Relaxed crystal structures

LiAlSi2N4 (Pc), relaxed in HSE06:
{"group": "Pn", "cell": {"a": 6.139, "b": 5.17, "c": 4.87, "beta": 89.9}, "sites": [["Li", "2a", 0.623, 0.8349, 0.99], ["Al", "2a", 0.8753, 0.3357, -0.0011], ["Si", "2a", 0.1239, 0.8233, 0.0012], ["Si", "2a", 0.3728, 0.3287, 0.0022], ["N", "2a", 0.1108, 0.7926, 0.3572], ["N", "2a", 0.4002, 0.3279, 0.358], ["N", "2a", 0.6375, 0.8498, 0.4171], ["N", "2a", 0.8464, 0.3533, 0.3853]]}

LiBeSi3N5 (P21), relaxed in HSE06:
{"group": "P2_1", "cell": {"a": 5.061, "b": 4.777, "c": 7.838, "beta": 108.91}, "sites": [["Li", "2a", 0.9377, 0.99, 0.7076], ["Be", "2a", 0.541, -0.0029, 0.9022], ["Si", "2a", 0.134, 0.0047, 0.0953], ["Si", "2a", 0.7173, 0.0062, 0.2884], ["Si", "2a", 0.3347, -0.0011, 0.5044], ["N", "2a", 0.9368, 0.4235, 0.697], ["N", "2a", 0.5395, 0.3756, 0.9005], ["N", "2a", 0.1332, 0.3621, 0.0727], ["N", "2a", 0.6921, 0.364, 0.3018], ["N", "2a", 0.3626, 0.364, 0.5275]]}

BeSiN2 (Pmc21), relaxed in HSE06:
{"group": "Pmc2_1", "cell": {"a": 2.862, "b": 4.952, "c": 4.657}, "sites": [["Be", "2a", 0, 0.3328, 0], ["Si", "2b", 0.5, 0.8297, 0.0005], ["N", "2a", 0, 0.3341, 0.3793], ["N", "2b", 0.5, 0.8377, 0.3757]]}

LiSi2N3 (Pna21), relaxed in HSE06:
{"group": "Pna2_1", "cell": {"a": 5.082, "b": 9.205, "c": 4.89}, "sites": [["Li", "4a", 0.3315, 0.1717, 0.99], ["Si", "4a", 0.333, 0.5027, -0.0061], ["Si", "4a", 0.3285, 0.8341, 0.0126], ["N", "4a", 0.3327, 0.1693, 0.423], ["N", "4a", 0.3521, 0.4728, 0.3512], ["N", "4a", 0.3099, 0.8592, 0.3524]]}
